Relaxed point defects in Sr3Ta2O8 (C2/c)

Each is one defect in a periodic cell, named by the atoms that it adds and removes. Nearby atoms may have rearranged, and its site needn't be the most stable one. Unless it was free, the lattice is the bulk crystal's, which may come from another functional.

Ta in place of one O atom (O47Sr18Ta13, charge +5), loosely relaxed in r2SCAN:
78
Lattice="3.5778 0 -8.9168 -9.8815 0 0.1468 -4.9408 13.6231 0.0734" pbc="T T T"
Sr -4.503 9.599 -8.773
Sr -8.203 8.706 -8.737
O -1.118 12.003 -8.736
O -0.978 3.085 -8.617
O -5.807 7.47 -8.575
O -6.324 4.39 -8.457
O -3.258 1.658 -8.358
Sr -3.177 4.197 -8.379
O -2.214 8.651 -8.028
Ta -1.037 1.335 -7.881
Ta -1.285 10.405 -7.752
O -6.748 13.065 -7.83
Sr -9.197 12.954 -7.484
Ta -6.047 6.098 -7.391
O -3.19 11.013 -7.394
O 0.662 1.016 -7.25
O -8.015 6.273 -7.318
O -9.323 10.243 -7.004
Sr -7.11 2.407 -6.794
O -4.326 5.547 -6.774
Sr -2.173 6.874 -6.491
Sr -6.951 11.081 -6.413
O -0.179 5.38 -6.195
O -5.139 1.076 -6.056
O -1.828 1.826 -6.056
O -5.033 9.753 -6.084
O -6.418 6.667 -5.559
O -11.326 11.16 -5.628
Ta -3.376 10.438 -5.416
Ta -8.412 5.941 -5.317
Ta -3.534 1.398 -5.16
O -7.738 13.08 -5.164
O -7.155 4.183 -5.076
O -2.306 8.773 -5.067
Sr -0.218 0.416 -4.7
O -8.077 1.703 -4.736
O -3.652 3.136 -4.454
O -8.731 7.564 -4.484
O -3.714 12.091 -4.525
Sr -1.383 4.187 -4.366
Sr -4.871 5.271 -4.343
Sr -9.99 9.718 -4.228
Sr -11.44 13.35 -4.214
O -2.626 6.28 -4.121
Sr -6.314 8.681 -4.123
O -7.698 10.693 -4.015
Ta -8 3.151 -3.572
O -8.886 5.001 -3.588
O -3.938 9.605 -3.537
O -3.813 0.667 -3.428
O 0.069 2.52 -3.176
Ta -2.923 7.904 -3.193
Ta -7.95 12.35 -3.223
O -4.892 7.235 -2.922
O -9.981 11.982 -2.844
O -6.518 2.074 -2.727
O -6.242 12.877 -2.667
O -11.107 8.405 -2.335
Sr -4.049 2.561 -2.059
Sr -9.123 6.919 -2.084
Sr -4.137 11.527 -2.129
O -1.946 3.936 -1.844
O -6.966 8.224 -1.653
O -8.045 3.404 -1.405
O -11.93 13.193 -1.326
O -3.232 7.24 -1.241
O -8.18 11.838 -1.187
Ta -7.577 1.431 -1.098
Ta -10.218 3.254 -1.113
Ta -5.23 7.802 -0.969
Ta -10.039 12.363 -0.869
O -4.247 0.595 -0.772
O -4.264 9.56 -0.684
O -9.375 1.195 -0.63
O -5.466 6.149 -0.056
O -10.418 10.734 -0.051
Sr -6.637 13.382 -0.127
Sr -3.201 5.145 0.041

Ta in place of one O atom (O47Sr18Ta13, charge +7), loosely relaxed in r2SCAN:
78
Lattice="3.5778 0 -8.9168 -9.8815 0 0.1468 -4.9408 13.6231 0.0734" pbc="T T T"
Sr 0.433 4.991 -8.739
O -6.625 10.763 -8.738
Sr -7.973 8.606 -8.621
O -1.271 2.784 -8.482
O -5.785 7.503 -8.516
O -10.527 12.212 -8.352
O -2.216 8.55 -8.308
O -7.126 4.084 -7.972
Ta -1.157 10.141 -7.814
Ta -1.318 1.123 -7.717
Ta -6.095 5.855 -7.658
O -3.045 0.024 -7.622
O -2.868 11.003 -7.62
O -8.067 6.472 -7.372
O 0.352 0.601 -7.101
O -4.364 5.367 -6.975
O -9.062 10.526 -6.949
Sr -2.232 6.767 -6.655
Ta -9.531 12.432 -6.691
Sr -7.219 2.212 -6.532
Sr -6.446 11.373 -6.37
O -0.201 5.297 -6.264
O -4.732 9.707 -6.16
O -1.549 9.259 -6.103
O -5.155 0.702 -6.04
O -1.807 1.64 -5.824
O -6.394 6.384 -5.69
O -11.006 11.743 -5.737
Ta -3.151 10.471 -5.594
Ta -8.379 5.844 -5.426
O -8.165 12.673 -5.184
Ta -3.541 1.239 -5.108
O -7.365 4.096 -5.089
O -3.723 12.052 -4.755
O -8.595 7.504 -4.556
O -3.845 2.929 -4.504
Sr -6.281 8.425 -4.459
Sr 0.011 0.678 -4.399
Sr -4.943 5.127 -4.364
Sr -1.381 4.136 -4.349
Sr -9.731 9.603 -4.291
O -2.415 6.352 -4.209
O -7.66 1.657 -4.056
O -7.224 10.601 -4.025
Sr -11.416 13.254 -3.954
O -3.031 9.516 -3.91
O -8.952 5.045 -3.557
O -3.507 0.545 -3.341
Ta -7.902 3.383 -3.246
Ta -7.705 12.16 -3.151
O 0.005 2.695 -3.067
O -4.647 7.537 -3.053
Ta -2.646 7.733 -3.016
O -9.749 11.708 -3.008
O -6.008 12.812 -2.646
O -6.187 3.87 -2.546
Sr -4.109 11.201 -2.365
O -10.859 8.44 -2.322
Sr -8.941 6.917 -2.086
Sr -4.165 2.485 -1.997
O -6.821 8.186 -1.825
O -2.051 3.741 -1.745
O -11.899 12.444 -1.661
O -8.184 2.833 -1.257
O -8.058 11.689 -1.277
O -3.056 7.131 -1.235
Ta -5.143 7.725 -1.102
Ta -10.122 12.059 -1.131
Ta -10.195 3.33 -0.923
O -4.663 0.19 -0.552
Sr -8.164 0.628 -0.642
O -9.217 5.066 -0.622
O -4.039 9.533 -0.644
O -5.345 6.11 -0.231
O -10.347 1.631 -0.054
Sr -6.861 4.303 -0.019
Sr -7.991 9.452 0.039
Sr -6.679 13.191 0.041

Ta in place of one O atom (O47Sr18Ta13, charge -1), loosely relaxed in r2SCAN:
78
Lattice="3.5778 0 -8.9168 -9.8815 0 0.1468 -4.9408 13.6231 0.0734" pbc="T T T"
O -0.953 2.992 -8.659
O -1.058 11.921 -8.728
O -5.853 7.513 -8.595
O -2.2 8.584 -8.074
Sr -9.295 13.547 -8.089
O -7.063 4.096 -8.037
O -6.839 13.111 -7.861
Ta -1.12 1.354 -7.753
Ta -1.218 10.308 -7.778
Ta -6.108 5.853 -7.69
O -3.109 1.818 -7.404
O -8.067 6.454 -7.443
O -3.163 10.948 -7.445
O 0.662 0.96 -7.128
O -4.406 5.306 -6.966
O -9.33 9.95 -6.976
Sr -2.31 6.643 -6.637
Sr -7.1 2.257 -6.527
Sr -7.144 11.165 -6.507
O -0.207 5.38 -6.305
O -5.121 9.839 -6.152
O -5.107 0.835 -6.018
O -1.424 1.905 -5.755
O -6.397 6.524 -5.717
O -11.321 10.963 -5.657
Ta -3.397 10.34 -5.481
Ta -3.358 1.342 -5.391
Ta -8.389 5.897 -5.44
O -7.387 4.177 -5.185
O -2.391 8.605 -5.185
O -7.392 13.129 -5.097
Sr -0.043 0.391 -4.597
O -3.625 11.974 -4.57
O -3.651 2.988 -4.542
O -8.602 7.565 -4.535
Sr -5.006 5.084 -4.425
Sr -1.299 4.018 -4.327
Sr -6.327 8.583 -4.301
Sr -9.947 9.566 -4.298
Sr -11.242 13.125 -4.271
O -2.693 6.14 -4.208
O -7.692 10.67 -4.119
O -7.525 1.516 -3.915
O -9.016 5.127 -3.644
O -3.941 9.525 -3.61
O -3.913 0.489 -3.546
Ta -2.95 7.765 -3.302
Ta -7.881 3.424 -3.164
Ta -7.915 12.325 -3.229
O 0.074 2.366 -3.113
O -4.913 7.184 -3.006
O -9.905 11.751 -2.873
O -6.199 12.759 -2.575
O -6.211 4.088 -2.48
O -11.127 8.297 -2.463
Sr -4.219 2.458 -2.17
Sr -4.099 11.465 -2.165
Sr -9.002 6.916 -2.095
Ta -8.267 1.239 -1.927
O -1.942 3.722 -1.884
O -6.902 8.289 -1.717
O -11.857 13.146 -1.5
O -3.225 7.156 -1.336
O -8.162 11.776 -1.203
Ta -10.02 3.319 -1.08
Ta -5.198 7.733 -1.033
Ta -10.098 12.417 -0.934
O -4.15 0.537 -0.703
O -4.201 9.49 -0.714
O -9.037 5.062 -0.576
O -9.591 1.506 -0.22
O -5.458 6.112 -0.127
O -10.464 10.748 -0.096
Sr -6.846 3.951 0.031
Sr -3.105 4.993 0.018
Sr -6.688 13.28 -0.042
Sr -11.719 8.59 0.126
Sr -8.124 9.59 0.098

Ta in place of one O atom (O47Sr18Ta13, charge -3), loosely relaxed in r2SCAN:
78
Lattice="3.5778 0 -8.9168 -9.8815 0 0.1468 -4.9408 13.6231 0.0734" pbc="T T T"
Sr 0.414 5.049 -8.848
O -0.898 2.971 -8.675
Sr -8.138 8.707 -8.712
O -5.871 7.517 -8.601
O -10.643 12.226 -8.212
O -2.211 8.556 -8.11
O -7.121 4.117 -7.991
O -7.168 13.138 -7.886
Ta -1.208 1.333 -7.737
Ta -6.126 5.889 -7.7
Ta -1.174 10.386 -7.638
O -3.111 2.029 -7.489
O -3.177 11.151 -7.539
O -8.093 6.485 -7.381
O 0.567 0.833 -7.14
O -4.401 5.41 -7.037
O -9.274 9.89 -6.829
Sr -2.288 6.753 -6.593
Sr -7.209 2.132 -6.536
Sr -6.523 11.184 -6.41
O -0.203 5.331 -6.255
Ta -9.338 12.557 -6.262
O -4.789 9.466 -6.236
O -1.432 1.82 -5.781
O -6.405 6.41 -5.716
Ta -3.145 10.323 -5.657
O -11.107 11.389 -5.642
Ta -3.493 1.185 -5.504
Ta -8.378 5.853 -5.414
O -7.441 13.005 -5.287
O -7.402 4.089 -5.113
O -2.127 8.592 -5.061
O -3.667 11.985 -4.697
O -3.924 2.95 -4.624
Sr -0.062 0.428 -4.48
Sr -1.5 3.958 -4.471
O -8.573 7.48 -4.504
Sr -4.987 5.038 -4.38
Sr -9.817 9.677 -4.353
Sr -6.183 8.521 -4.314
O -2.672 6.128 -4.207
O -7.688 1.639 -4.11
O -7.445 10.55 -4.053
Sr -11.336 13.135 -3.986
O -8.958 5.029 -3.556
O -3.83 9.46 -3.572
O -3.701 0.513 -3.436
Ta -7.945 3.297 -3.253
Ta -2.854 7.794 -3.275
Ta -7.995 12.249 -3.305
O -0.023 2.68 -3.084
O -4.83 7.127 -2.969
O -9.945 11.597 -2.78
O -6.128 12.771 -2.665
O -6.245 3.811 -2.546
O -11.046 8.288 -2.369
Sr -4.103 2.411 -2.188
Sr -4.119 11.424 -2.224
Sr -9.01 6.958 -2.106
O -2.003 3.798 -1.8
O -6.87 8.218 -1.746
O -11.869 12.757 -1.541
O -8.206 2.751 -1.273
O -3.194 7.241 -1.244
O -8.169 11.782 -1.246
Ta -10.167 3.309 -0.971
Ta -5.155 7.784 -0.988
Ta -10.113 12.296 -0.873
O -4.328 0.48 -0.69
O -9.182 5.06 -0.651
O -4.254 9.592 -0.671
O -10.39 1.68 -0.069
O -5.4 6.122 -0.097
Sr -8.037 0.621 -0.005
Sr -6.712 13.176 0
Sr -6.769 4.098 0.079
Sr -7.988 9.57 0.069
O -10.246 10.671 0.107

Ta in place of one O atom (O47Sr18Ta13, charge +2, atomic moments summing to 0.7 μB), loosely relaxed in r2SCAN:
78
Lattice="3.5778 0 -8.9168 -9.8815 0 0.1468 -4.9408 13.6231 0.0734" pbc="T T T"
Sr 0.399 5.037 -8.868
O -1.034 11.934 -8.751
O -0.947 2.987 -8.636
O -5.83 7.481 -8.583
O -2.199 8.605 -8.078
O -7.02 4.006 -7.982
Sr -9.317 13.525 -8.003
O -6.899 13.126 -7.898
Ta -1.209 10.318 -7.786
Ta -1.121 1.349 -7.735
Ta -6.084 5.874 -7.656
O -3.153 10.977 -7.46
O -3.101 1.821 -7.407
O -8.049 6.397 -7.426
O 0.639 0.922 -7.071
O -4.383 5.321 -6.996
O -9.324 9.96 -6.982
Sr -2.272 6.698 -6.62
Sr -7.134 11.156 -6.508
Sr -7.149 2.187 -6.448
O -0.168 5.356 -6.248
O -5.105 9.845 -6.164
O -5.118 0.887 -6.014
O -1.423 1.928 -5.712
O -6.363 6.508 -5.741
O -11.313 10.99 -5.671
Ta -3.386 10.353 -5.487
Ta -3.36 1.386 -5.371
Ta -8.357 5.905 -5.438
O -7.295 4.146 -5.15
O -2.371 8.635 -5.173
O -7.418 13.146 -5.121
Sr -0.069 0.335 -4.626
O -8.598 7.542 -4.553
O -3.614 11.988 -4.559
O -3.605 3.026 -4.501
Sr -4.909 5.124 -4.424
Sr -1.296 4.072 -4.321
Sr -6.303 8.615 -4.288
Sr -9.953 9.588 -4.308
Sr -11.248 13.115 -4.309
O -2.644 6.163 -4.192
O -7.705 10.7 -4.1
O -7.613 1.521 -3.943
O -3.897 0.531 -3.553
O -8.913 5.083 -3.574
O -3.944 9.531 -3.621
Ta -7.745 3.477 -3.258
Ta -2.935 7.793 -3.287
Ta -7.911 12.359 -3.241
O 0.218 2.601 -2.959
O -4.902 7.189 -3.006
O -9.945 11.831 -2.858
O -6.199 12.802 -2.589
O -6.123 3.996 -2.489
O -11.118 8.331 -2.443
Sr -4.109 11.438 -2.175
Sr -4.12 2.447 -2.13
Sr -9.006 6.983 -2.106
Ta -8.254 1.314 -1.95
O -1.923 3.683 -1.762
O -6.903 8.296 -1.721
O -11.836 13.396 -1.497
O -3.22 7.158 -1.326
O -8.196 11.816 -1.207
Ta -5.198 7.749 -1.037
Ta -10.07 3.37 -0.9
Ta -10.076 12.44 -0.933
O -4.12 0.547 -0.656
O -9.061 5.016 -0.672
O -4.197 9.492 -0.723
O -9.692 1.509 -0.305
O -5.459 6.123 -0.115
O -10.485 10.795 -0.115
Sr -6.717 13.202 0.033
Sr -6.788 4.009 0.095
Sr -11.724 8.609 0.12
Sr -8.107 9.59 0.114

Ta in place of one O atom (O47Sr18Ta13, charge +4, atomic moments summing to 0.7 μB), loosely relaxed in r2SCAN:
78
Lattice="3.5778 0 -8.9168 -9.8815 0 0.1468 -4.9408 13.6231 0.0734" pbc="T T T"
Sr 0.302 5.055 -8.855
Sr -3.211 3.982 -8.775
O -1.054 11.924 -8.794
O -0.968 2.954 -8.651
O -5.807 7.413 -8.61
O -2.207 8.595 -8.093
O -7.063 3.965 -7.965
O -6.89 13.085 -7.921
Sr -9.29 13.409 -7.907
Ta -1.132 1.315 -7.753
Ta -1.213 10.304 -7.816
Ta -6.083 5.872 -7.633
O -8.053 6.366 -7.455
O -3.159 10.968 -7.475
O -3.102 1.777 -7.419
O 0.628 0.886 -7.081
O -4.395 5.28 -7.021
O -9.324 9.973 -7.019
Sr -2.286 6.714 -6.625
Sr -7.132 11.102 -6.513
Sr -7.197 2.133 -6.43
O -0.173 5.349 -6.262
O -5.094 9.809 -6.174
O -5.148 0.934 -6.02
O -6.361 6.493 -5.765
O -1.427 1.913 -5.708
O -11.307 10.991 -5.703
Ta -8.375 5.943 -5.485
Ta -3.377 10.324 -5.506
Ta -3.375 1.4 -5.373
O -7.257 4.11 -5.161
O -2.352 8.627 -5.176
O -7.472 13.132 -5.157
Sr -0.119 0.218 -4.704
O -8.619 7.563 -4.626
O -3.601 11.956 -4.565
O -3.592 3.033 -4.483
Sr -1.292 4.067 -4.367
Sr -4.862 5.142 -4.434
Sr -11.26 13.089 -4.362
Sr -6.299 8.622 -4.28
Sr -9.975 9.595 -4.31
O -2.618 6.148 -4.196
O -7.727 10.705 -4.093
O -7.647 1.587 -3.904
O -3.94 0.53 -3.587
O -8.88 5.124 -3.626
O -3.947 9.497 -3.644
Ta -7.715 3.578 -3.343
Ta -2.932 7.779 -3.287
Ta -7.94 12.37 -3.267
O -4.903 7.17 -3.021
O -9.997 11.86 -2.842
O -9.505 2.761 -2.652
O -6.246 12.837 -2.612
O -6.183 4.106 -2.474
O -11.119 8.314 -2.438
Sr -4.195 11.376 -2.211
Sr -4.23 2.412 -2.148
Sr -9.003 6.992 -2.125
Ta -8.265 1.18 -1.972
O -2.01 3.637 -1.719
O -6.91 8.283 -1.744
O -11.92 13.416 -1.48
O -3.236 7.129 -1.331
O -8.2 11.766 -1.216
Ta -5.214 7.73 -1.052
Ta -10.026 12.373 -0.924
Ta -10.23 3.369 -0.83
O -9.078 4.872 -0.779
O -4.121 0.517 -0.673
O -4.208 9.465 -0.744
O -9.544 1.529 -0.4
O -5.502 6.109 -0.115
O -10.463 10.749 -0.114
Sr -11.74 8.595 0.094
Sr -8.101 9.548 0.12
Sr -6.747 13.135 0.054

Ta in place of one O atom (O47Sr18Ta13, charge +6, atomic moments summing to 0.8 μB), loosely relaxed in r2SCAN:
78
Lattice="3.5778 0 -8.9168 -9.8815 0 0.1468 -4.9408 13.6231 0.0734" pbc="T T T"
Sr 0.433 4.993 -8.733
Sr -7.98 8.595 -8.668
O -1.269 2.799 -8.484
O -5.774 7.509 -8.533
O -10.563 12.095 -8.426
O -2.199 8.555 -8.323
O -7.114 4.091 -7.975
Ta -1.098 10.164 -7.871
Ta -1.298 1.14 -7.695
Ta -6.089 5.863 -7.669
O -2.996 0.037 -7.627
O -2.866 11.021 -7.57
O -8.057 6.478 -7.381
O 0.385 0.647 -7.07
O -4.358 5.369 -6.989
O -9.104 10.407 -7.017
Sr -2.227 6.792 -6.663
Ta -9.528 12.463 -6.678
Sr -7.22 2.212 -6.536
Sr -6.591 11.271 -6.386
O -0.19 5.315 -6.268
O -4.766 9.727 -6.168
O -1.59 9.299 -6.102
O -5.137 0.817 -6.022
O -1.801 1.693 -5.826
O -6.38 6.393 -5.701
Ta -3.164 10.481 -5.62
O -10.923 11.787 -5.649
Ta -8.366 5.854 -5.43
Ta -3.528 1.23 -5.071
O -7.36 4.106 -5.091
O -8.045 12.766 -5.143
O -3.663 12.066 -4.722
O -8.576 7.51 -4.557
Sr 0.012 0.655 -4.43
O -3.77 2.941 -4.429
Sr -1.388 4.129 -4.373
Sr -4.949 5.095 -4.374
Sr -6.253 8.426 -4.433
Sr -9.744 9.614 -4.329
O -2.42 6.348 -4.238
O -7.684 1.672 -4.088
O -7.279 10.579 -4.014
O -3.13 9.471 -3.913
Sr -11.373 13.308 -3.92
O -8.953 5.048 -3.566
O -3.647 0.52 -3.289
Ta -7.918 3.376 -3.249
Ta -7.709 12.171 -3.158
O -0.009 2.699 -3.075
O -4.682 7.396 -3.055
Ta -2.683 7.72 -3.04
O -9.753 11.677 -2.986
O -6.011 12.82 -2.665
O -6.203 3.856 -2.543
O -10.886 8.413 -2.357
Sr -4.064 11.241 -2.35
Sr -8.948 6.927 -2.101
Sr -4.156 2.487 -1.978
O -6.823 8.18 -1.83
O -2.049 3.762 -1.742
O -11.87 12.514 -1.636
O -8.197 2.801 -1.26
O -8.041 11.697 -1.265
O -3.067 7.111 -1.244
Ta -5.149 7.696 -1.104
Ta -10.095 12.081 -1.121
Ta -10.199 3.328 -0.932
O -4.045 9.491 -0.718
Sr -8.204 0.604 -0.55
O -9.21 5.065 -0.636
O -4.594 0.192 -0.518
O -0.507 1.638 -0.207
O -5.354 6.092 -0.202
Sr -6.866 4.283 -0.024
Sr -7.97 9.471 0.05
O -10.207 10.746 0.147
Sr -6.676 13.167 0.08

Ta in place of one O atom (O47Sr18Ta13, charge -2, atomic moments summing to 0.8 μB), loosely relaxed in r2SCAN:
78
Lattice="3.5778 0 -8.9168 -9.8815 0 0.1468 -4.9408 13.6231 0.0734" pbc="T T T"
Sr 0.421 5.036 -8.839
O -0.901 2.96 -8.656
Sr -8.098 8.678 -8.73
O -5.848 7.517 -8.591
O -10.596 12.19 -8.251
O -2.159 8.562 -8.095
O -7.117 4.113 -7.993
O -7.192 13.139 -7.897
Ta -1.217 1.323 -7.725
Ta -6.118 5.883 -7.698
Ta -1.118 10.374 -7.714
O -3.121 2.023 -7.482
O -3.074 11.095 -7.537
O -8.083 6.484 -7.385
O 0.55 0.818 -7.113
O -4.395 5.406 -7.03
O -9.244 9.919 -6.848
Sr -2.28 6.74 -6.595
Sr -7.211 2.138 -6.536
Sr -6.615 11.174 -6.422
O -0.198 5.335 -6.256
Ta -9.406 12.526 -6.289
O -4.796 9.557 -6.224
O -1.465 1.786 -5.759
O -6.4 6.422 -5.713
Ta -3.151 10.337 -5.597
O -11.154 11.327 -5.616
Ta -3.516 1.205 -5.504
Ta -8.371 5.854 -5.413
O -7.523 12.989 -5.308
O -7.393 4.096 -5.112
O -2.142 8.619 -5.092
O -3.683 11.967 -4.681
O -3.951 2.935 -4.639
Sr -0.056 0.454 -4.464
Sr -1.488 3.961 -4.471
O -8.567 7.484 -4.504
Sr -4.991 5.046 -4.383
Sr -6.196 8.538 -4.316
Sr -9.812 9.663 -4.342
O -2.663 6.145 -4.207
O -7.686 1.642 -4.106
O -7.472 10.563 -4.058
Sr -11.328 13.146 -3.966
O -8.954 5.033 -3.557
O -3.813 9.492 -3.598
O -3.729 0.504 -3.442
Ta -7.939 3.302 -3.254
Ta -2.853 7.799 -3.275
Ta -8.006 12.254 -3.283
O -0.02 2.683 -3.09
O -4.826 7.159 -2.972
O -9.938 11.583 -2.769
O -6.146 12.764 -2.675
O -6.239 3.815 -2.546
O -11.044 8.283 -2.384
Sr -4.109 2.399 -2.175
Sr -4.119 11.445 -2.223
Sr -8.996 6.957 -2.103
O -2.008 3.797 -1.808
O -6.852 8.23 -1.73
O -11.871 12.748 -1.541
O -8.211 2.762 -1.275
O -3.189 7.245 -1.258
O -8.156 11.782 -1.232
Ta -10.173 3.31 -0.972
Ta -5.145 7.774 -0.991
Ta -10.117 12.294 -0.871
O -4.318 0.469 -0.669
O -4.22 9.609 -0.676
O -9.186 5.063 -0.65
O -0.514 1.676 -0.225
O -5.403 6.124 -0.109
Sr -8.033 0.641 -0.028
Sr -6.724 13.19 0.024
Sr -6.773 4.093 0.084
Sr -7.98 9.569 0.081
O -10.24 10.662 0.1

Ta in place of one Sr atom (O48Sr17Ta13, charge +3), loosely relaxed in r2SCAN:
78
Lattice="3.5778 0 -8.9168 -9.8815 0 0.1468 -4.9408 13.6231 0.0734" pbc="T T T"
O -6.462 1.314 -8.741
O -0.938 2.931 -8.673
Sr -8.055 8.59 -8.741
Sr -4.484 9.552 -8.742
O -5.76 7.357 -8.625
Ta -4.439 0.61 -8.529
O -10.498 12.321 -8.343
O -6.962 3.983 -8.009
O -2.03 8.665 -8.04
Ta -1.149 1.318 -7.768
Ta -1.038 10.499 -7.805
O -7.416 13.335 -7.813
Ta -6.044 5.787 -7.645
O -3.011 11.046 -7.577
O -3.252 1.937 -7.459
O -8.014 6.352 -7.443
O 0.558 0.831 -7.112
O -4.342 5.282 -6.981
O -9.267 9.936 -6.93
Sr -2.225 6.712 -6.616
Sr -7.165 2.116 -6.55
Sr -7.219 11.291 -6.464
O -4.943 0.587 -6.402
O -0.149 5.32 -6.269
O -5.052 9.89 -6.206
O -1.463 1.946 -5.815
O -6.338 6.434 -5.746
O -11.3 10.923 -5.649
Ta -3.316 1.246 -5.485
Ta -8.341 5.886 -5.457
Ta -3.36 10.362 -5.471
O -7.254 4.075 -5.163
O -2.387 8.583 -5.139
O -7.131 13.25 -4.994
O -3.62 12.051 -4.654
O -8.572 7.512 -4.567
Sr 0.084 0.526 -4.473
O -3.675 2.801 -4.526
Sr -11.202 13.056 -4.471
Sr -4.894 5.074 -4.386
Sr -1.29 4.044 -4.305
Sr -6.269 8.645 -4.288
O -7.495 1.602 -4.186
Sr -9.979 9.533 -4.247
O -2.631 6.103 -4.138
O -7.756 10.748 -4.068
O -8.843 5.017 -3.656
O -4.043 0.248 -3.648
O -3.887 9.6 -3.624
Ta -7.763 3.318 -3.425
Ta -2.917 7.786 -3.292
Ta -7.684 12.396 -3.205
O -4.858 7.221 -3.01
O -9.549 2.674 -2.792
O -6.208 3.746 -2.493
O -10.883 11.635 -2.548
O -6.019 12.828 -2.49
O -11.075 8.219 -2.428
Sr -4.166 2.249 -2.16
Sr -3.773 11.552 -2.181
Sr -8.923 6.86 -2.101
O -6.86 8.333 -1.693
O -1.87 3.313 -1.646
O -8.414 11.855 -1.484
O -3.234 7.284 -1.265
Ta -5.159 7.853 -0.964
O -12.168 13.301 -1.047
Ta -10.348 12.337 -0.902
O -8.026 2.17 -0.761
Ta -9.989 3.069 -0.841
O -9.012 4.763 -0.791
O -4.18 9.731 -0.713
O -4.322 0.4 -0.61
O -5.428 6.185 -0.132
Sr -3.131 5.013 -0.01
Sr -6.741 4.091 0.063
O -10.348 10.788 0.118
Sr -6.776 13.099 0.051

Ta in place of one Sr atom (O48Sr17Ta13, charge +2, atomic moments summing to 0.8 μB), loosely relaxed in r2SCAN:
78
Lattice="3.5778 0 -8.9168 -9.8815 0 0.1468 -4.9408 13.6231 0.0734" pbc="T T T"
O -0.948 2.943 -8.678
Sr -4.484 9.566 -8.744
O -5.768 7.384 -8.62
Ta -4.428 0.64 -8.531
O -10.49 12.262 -8.373
O -2.046 8.656 -8.055
O -6.985 3.982 -7.995
Ta -1.193 1.318 -7.777
Ta -1.033 10.494 -7.812
O -7.394 13.312 -7.784
Ta -6.048 5.786 -7.673
O -3.01 11.041 -7.562
O -3.255 1.976 -7.425
O -8.012 6.359 -7.442
O 0.538 0.819 -7.124
O -4.345 5.3 -6.989
O -9.271 9.91 -6.926
Sr -7.186 2.102 -6.554
Sr -2.223 6.709 -6.623
Sr -7.23 11.29 -6.469
O -4.932 0.595 -6.38
O -0.144 5.323 -6.261
O -5.047 9.893 -6.199
O -1.452 1.953 -5.804
O -6.345 6.418 -5.742
O -11.289 10.934 -5.645
Ta -3.311 1.253 -5.478
Ta -3.348 10.367 -5.476
Ta -8.331 5.874 -5.446
O -7.272 4.053 -5.145
O -2.378 8.587 -5.147
O -7.128 13.244 -4.987
O -8.568 7.508 -4.562
O -3.611 12.048 -4.644
Sr 0.082 0.52 -4.486
O -3.667 2.812 -4.504
Sr -4.9 5.06 -4.395
Sr -11.19 13.061 -4.445
Sr -1.302 4.041 -4.304
Sr -6.266 8.64 -4.298
O -7.494 1.591 -4.174
O -2.639 6.11 -4.155
Sr -9.974 9.536 -4.243
O -7.748 10.741 -4.067
O -4.034 0.241 -3.629
O -8.827 5.023 -3.631
O -3.879 9.596 -3.624
Ta -7.774 3.295 -3.392
Ta -2.921 7.784 -3.298
Ta -7.677 12.39 -3.194
O -4.861 7.219 -3.018
O -9.587 2.69 -2.82
O -10.84 11.597 -2.565
O -6.199 3.763 -2.5
O -6.007 12.821 -2.492
O -11.075 8.212 -2.436
Sr -3.751 11.554 -2.159
Sr -4.175 2.247 -2.148
Sr -8.922 6.876 -2.098
O -1.881 3.344 -1.661
O -6.862 8.332 -1.703
O -8.386 11.835 -1.47
O -3.233 7.266 -1.278
O -12.116 13.286 -1.071
Ta -5.161 7.848 -0.97
Ta -10.354 12.336 -0.904
O -8.065 2.247 -0.848
Ta -9.991 3.082 -0.838
O -9.045 4.826 -0.738
O -4.169 9.699 -0.72
O -4.331 0.391 -0.624
O -5.425 6.179 -0.136
Sr -3.127 5 -0.002
O -10.065 1.351 0.15
Sr -6.75 4.081 0.053
O -10.341 10.772 0.127
Sr -6.77 13.107 0.06
Sr -11.638 8.59 0.169
